Relaxed crystal structures

Ra2LaNbO6 (C2/m), relaxed in HSE06:
{"group": "I2/m", "cell": {"a": 6.191, "b": 6.156, "c": 8.703, "beta": 90.2}, "sites": [["Ra", "4i", 0.502, 0, 0.2492], ["La", "2a", 0, 0, 0], ["Nb", "2c", 0, 0, 0.5], ["O", "4i", 0.0438, 0, 0.2728], ["O", "8j", 0.2736, 0.2711, -0.0231]]}

Ra2AcNbO6 (C2/m), relaxed in HSE06:
{"group": "I2/m", "cell": {"a": 6.287, "b": 6.215, "c": 8.794, "beta": 90.71}, "sites": [["Ra", "4i", 0.506, 0, 0.2477], ["Ac", "2a", 0, 0, 0], ["Nb", "2c", 0, 0, 0.5], ["O", "4i", 0.063, 0, 0.2777], ["O", "8j", 0.2789, 0.2731, -0.0349]]}

Ra2AcNbO6 (C2/m), relaxed in PBEsol:
{"group": "I2/m", "cell": {"a": 6.276, "b": 6.174, "c": 8.747, "beta": 90.93}, "sites": [["Ra", "4i", 0.5069, 0, 0.2472], ["Ac", "2a", 0, 0, 0], ["Nb", "2c", 0, 0, 0.5], ["O", "4i", 0.0688, 0, 0.277], ["O", "8j", 0.2787, 0.2713, -0.0387]]}

Ra2AcNbO6 (R-3), relaxed in HSE06:
{"group": "R-3", "cell": {"a": 6.276, "c": 15.115}, "sites": [["Ra", "6c", 0, 0, 0.2526], ["Ac", "3a", 0, 0, 0], ["Nb", "3b", 0, 0, 0.5], ["O", "18f", 0.239, 0.3723, 0.0904]]}

Ra2AcNbO6 (I4/m), relaxed in HSE06:
{"group": "I4/m", "cell": {"a": 6.207, "c": 8.912}, "sites": [["Ra", "4d", 0, 0.5, 0.25], ["Ac", "2a", 0, 0, 0], ["Nb", "2b", 0, 0, 0.5], ["O", "4e", 0, 0, 0.2752], ["O", "8h", 0.2312, 0.3228, 0]]}

Ra2AcNbO6 (P21), relaxed in HSE06:
{"group": "P2_1", "cell": {"a": 6.058, "b": 6.4, "c": 9.009, "beta": 89.6}, "sites": [["Nb", "2a", 0.7603, 0, 0.7658], ["Ra", "2a", 0.7409, -0.0089, 0.2561], ["Ac", "2a", 0.2597, 0.9415, -0.0049], ["Ra", "2a", 0.2393, 0.0305, 0.5073], ["O", "2a", 0.8752, 0.0662, 0.979], ["O", "2a", 0.6732, 0.9467, 0.5599], ["O", "2a", 0.4929, 0.1646, 0.8267], ["O", "2a", 0.0476, 0.8588, 0.7419], ["O", "2a", 0.8923, 0.276, 0.7065], ["O", "2a", 0.5982, 0.7476, 0.8396]]}
